Relaxed surfaces of TaN (P-62m)

Miller indices refer to the conventional cell with roughly a = 5.2 Å, c = 2.9 Å. A slab's termination, or an adsorbate's site, needn't be the most stable one. Unless it was free, the lattice is the bulk crystal's, which may come from another functional.

A (10-11) slab (12 N and 12 Ta atoms), relaxed in RPBE:
24
Lattice="5.252 0 0 2.626 5.4132 0 0 0 24.2324" pbc="T T F"
N 4.254 3.19 7.549
Ta 5.214 4.835 8.132
N 2.025 1.538 8.385
Ta 5.254 1.699 8.45
Ta 2.599 3.579 8.785
N 4.246 0.133 9.378
N 4.227 4.667 9.94
Ta 2.631 1.115 10.465
N 2.069 3.185 10.884
Ta 5.271 3.171 10.881
Ta 2.627 5.25 11.284
N 4.227 1.685 11.851
N 1.601 0.859 12.382
Ta 2.627 2.707 12.949
N 7.321 4.772 13.348
Ta 5.271 4.786 13.352
Ta 5.257 1.429 13.767
N 4.227 3.29 14.293
N 1.62 2.411 14.854
Ta 2.599 4.378 15.448
Ta 2.628 0.845 15.782
N 4.651 1.006 15.847
Ta 5.214 3.122 16.1
N 4.254 4.767 16.684

A (10-11) slab with H added as an adsorbate (1 H, 24 N and 24 Ta atoms), relaxed in RPBE with the first 24 atoms held:
49
Lattice="2.626 5.4132 0 -7.878 5.4132 0 0 0 24.2324" pbc="T T F"
N -0.998 3.19 6.299
N -3.624 8.603 6.299
Ta -5.29 4.835 6.882
Ta -0.038 4.835 6.882
N -5.853 6.951 7.135
N -0.601 6.951 7.135
Ta 0.002 1.699 7.2
Ta -2.624 7.113 7.2
Ta -2.653 3.579 7.535
Ta -5.279 8.993 7.535
N -3.632 5.546 8.128
N 1.62 5.546 8.128
N -6.277 4.667 8.69
N -1.025 4.667 8.69
Ta -5.247 6.528 9.215
Ta 0.005 6.528 9.215
N -3.183 3.185 9.634
Ta 0.019 3.171 9.631
N -5.809 8.598 9.634
Ta -2.607 8.584 9.631
Ta -2.625 5.25 10.034
Ta -5.251 10.663 10.034
N -1.025 1.685 10.601
N -3.651 7.099 10.601
N -6.278 6.271 11.135
N -1.025 6.272 11.13
Ta -2.626 2.712 11.692
Ta -5.259 8.117 11.704
Ta -5.231 4.788 12.098
N -3.178 4.775 12.094
Ta 0.02 4.791 12.105
N 2.068 4.766 12.105
Ta 0.002 1.421 12.527
Ta -2.625 6.839 12.511
N -1.019 3.291 13.044
N -3.655 8.704 13.045
N -6.253 7.809 13.642
N -1.019 7.836 13.576
Ta -2.62 4.365 14.197
Ta -5.254 9.757 14.19
Ta -5.225 6.232 14.524
Ta -0.013 6.303 14.525
N -0.61 0.994 14.597
N -3.21 6.415 14.588
Ta -0.059 3.082 14.864
Ta -2.639 8.525 14.85
N -6.228 4.757 15.435
N -0.978 4.798 15.421
H 1.501 3.875 15.727

A (10-11) slab with N added as an adsorbate (25 N and 24 Ta atoms), relaxed in RPBE with the first 24 atoms held:
49
Lattice="2.626 5.4132 0 -7.878 5.4132 0 0 0 24.2324" pbc="T T F"
N -0.998 3.19 6.299
N -3.624 8.603 6.299
Ta -5.29 4.835 6.882
Ta -0.038 4.835 6.882
N -5.853 6.951 7.135
N -0.601 6.951 7.135
Ta 0.002 1.699 7.2
Ta -2.624 7.113 7.2
Ta -2.653 3.579 7.535
Ta -5.279 8.993 7.535
N -3.632 5.546 8.128
N 1.62 5.546 8.128
N -6.277 4.667 8.69
N -1.025 4.667 8.69
Ta -5.247 6.528 9.215
Ta 0.005 6.528 9.215
N -3.183 3.185 9.634
Ta 0.019 3.171 9.631
N -5.809 8.598 9.634
Ta -2.607 8.584 9.631
Ta -2.625 5.25 10.034
Ta -5.251 10.663 10.034
N -1.025 1.685 10.601
N -3.651 7.099 10.601
N -6.278 6.262 11.139
N -1.024 6.267 11.127
Ta -2.622 2.708 11.674
Ta -5.256 8.117 11.709
Ta -5.251 4.766 12.103
N -3.191 4.773 12.094
Ta 0.018 4.786 12.099
N 2.068 4.78 12.122
Ta -0.004 1.435 12.542
Ta -2.636 6.847 12.499
N -1.016 3.311 13.049
N -3.667 8.678 13.058
N -1.013 7.835 13.487
N -6.244 7.819 13.615
Ta -2.592 4.365 14.181
Ta -5.242 9.794 14.206
Ta -5.261 6.202 14.523
N -3.239 6.375 14.568
N -0.609 1.056 14.651
Ta -0.057 6.433 14.724
Ta 0.011 3.157 14.868
Ta -2.482 8.393 14.973
N -6.171 4.699 15.441
N -0.973 4.768 15.451
N -3.466 2.507 15.933
